Relaxed structures: R-3m Bi2Te2Se(0001) on Pnma MoO3(100)

5 cells of Bi2Te2Se(0001) on 6 of MoO3(100), with [10-10] along [001]; the film is strained by +4.6% and +2.7% in the plane and −3.9% along its normal. The learned potential PET-MAD placed the film on the substrate, for up to three pairs of terminations. DFT then relaxed up to 6 Å on each side of the interface, with the rest of the substrate held and the rest of the film rigid, and the same atoms of each slab alone.

The strained slab of R-3m Bi2Te2Se(0001) alone (30 Bi, 15 Se and 30 Te atoms), relaxed in r2SCAN+rVV10:
75
Lattice="0 7.8029 0 -11.0606 -3.9015 0 0 0 40.32" pbc="T T F"
Te -6.874 -2.1 6.817
Te -9.082 1.805 6.815
Te -4.664 1.8 6.819
Te -0.242 1.804 6.816
Te -2.452 5.703 6.813
Bi -9.09 -0.78 8.483
Bi -4.664 -0.783 8.486
Bi -6.874 3.121 8.491
Bi -2.454 3.121 8.488
Bi -0.241 7.022 8.48
Se -6.878 0.53 10.266
Se -2.453 0.531 10.265
Se -9.091 4.434 10.262
Se -4.663 4.433 10.268
Se -0.241 4.432 10.263
Bi -6.883 -2.054 12.022
Bi -9.095 1.848 12.022
Bi -4.671 1.848 12.022
Bi -0.247 1.848 12.022
Bi -2.459 5.749 12.022
Te -9.095 -0.739 13.701
Te -4.671 -0.739 13.701
Te -6.883 3.163 13.701
Te -2.459 3.163 13.701
Te -0.247 7.064 13.701
Te -6.883 0.522 16.708
Te -2.459 0.522 16.708
Te -9.095 4.423 16.708
Te -4.671 4.423 16.708
Te -0.247 4.423 16.708
Bi -6.883 -2.064 18.387
Bi -9.096 1.837 18.387
Bi -4.671 1.837 18.387
Bi -0.247 1.837 18.387
Bi -2.459 5.739 18.387
Se -9.095 -0.759 20.159
Se -4.671 -0.759 20.159
Se -6.883 3.143 20.159
Se -2.459 3.143 20.159
Se -0.247 7.044 20.159
Bi -6.883 0.547 21.934
Bi -2.459 0.547 21.934
Bi -9.095 4.449 21.934
Bi -4.671 4.449 21.934
Bi -0.247 4.449 21.934
Te -6.883 -2.039 23.612
Te -9.095 1.862 23.612
Te -4.671 1.862 23.612
Te -0.247 1.862 23.612
Te -2.459 5.764 23.612
Te -9.095 -0.779 26.619
Te -4.671 -0.779 26.619
Te -6.883 3.123 26.619
Te -2.459 3.123 26.619
Te -0.247 7.024 26.619
Bi -6.883 0.537 28.299
Bi -2.459 0.537 28.299
Bi -9.096 4.438 28.299
Bi -4.671 4.438 28.299
Bi -0.247 4.438 28.299
Se -6.879 -2.047 30.055
Se -9.091 1.854 30.055
Se -4.667 1.854 30.055
Se -0.242 1.854 30.055
Se -2.454 5.756 30.055
Bi -9.091 -0.731 31.835
Bi -4.667 -0.731 31.835
Bi -6.879 3.17 31.835
Bi -2.455 3.17 31.835
Bi -0.242 7.072 31.835
Te -6.876 0.585 33.507
Te -2.452 0.585 33.507
Te -9.088 4.487 33.507
Te -4.664 4.487 33.507
Te -0.24 4.487 33.507
